Relaxed surfaces of CoNTi (P4/nmm)

Miller indices refer to the conventional cell with roughly a = 3.0 Å, c = 7.3 Å. A slab's termination, or an adsorbate's site, needn't be the most stable one. Unless it was free, the lattice is the bulk crystal's, which may come from another functional.

A (001) slab (4 Co, 4 N and 4 Ti atoms, net moment 6.8 μB), relaxed in r2SCAN:
12
Lattice="2.9336 0 0 0 2.9336 0 0 0 26.9681" pbc="T T F"
N 0.733 0.733 7.334
Ti 2.2 2.2 7.618
Co 0.733 0.733 9.342
Co 2.2 2.2 10.54
Ti 0.733 0.733 12.344
N 2.2 2.2 12.512
N 0.733 0.733 14.456
Ti 2.2 2.2 14.624
Co 0.733 0.733 16.428
Co 2.2 2.2 17.626
Ti 0.733 0.733 19.35
N 2.2 2.2 19.634

A (110) slab (10 Co, 10 N and 10 Ti atoms, net moment 17.5 μB), relaxed in r2SCAN:
30
Lattice="4.1488 0 0 0 7.1045 0 0 0 22.9975" pbc="T T F"
N 2.074 2.551 7.254
N 0 4.553 7.254
Ti 0 2.546 7.425
Ti 2.074 4.558 7.425
Co 2.074 0.616 7.51
Co 0 6.488 7.51
Ti 2.074 2.381 9.446
N 0 2.595 9.394
N 2.074 4.51 9.394
Ti 0 4.723 9.446
Co 0 0.615 9.454
Co 2.074 6.49 9.454
Co 2.074 0.606 11.499
Ti 0 2.422 11.499
N 2.074 2.588 11.499
N 0 4.517 11.499
Ti 2.074 4.682 11.499
Co 0 6.499 11.499
Co 0 0.615 13.544
Co 2.074 6.49 13.544
Ti 2.074 2.381 13.552
N 0 2.595 13.604
N 2.074 4.51 13.604
Ti 0 4.723 13.552
Co 2.074 0.616 15.488
Co 0 6.488 15.488
Ti 0 2.546 15.573
Ti 2.074 4.558 15.573
N 2.074 2.551 15.744
N 0 4.553 15.744
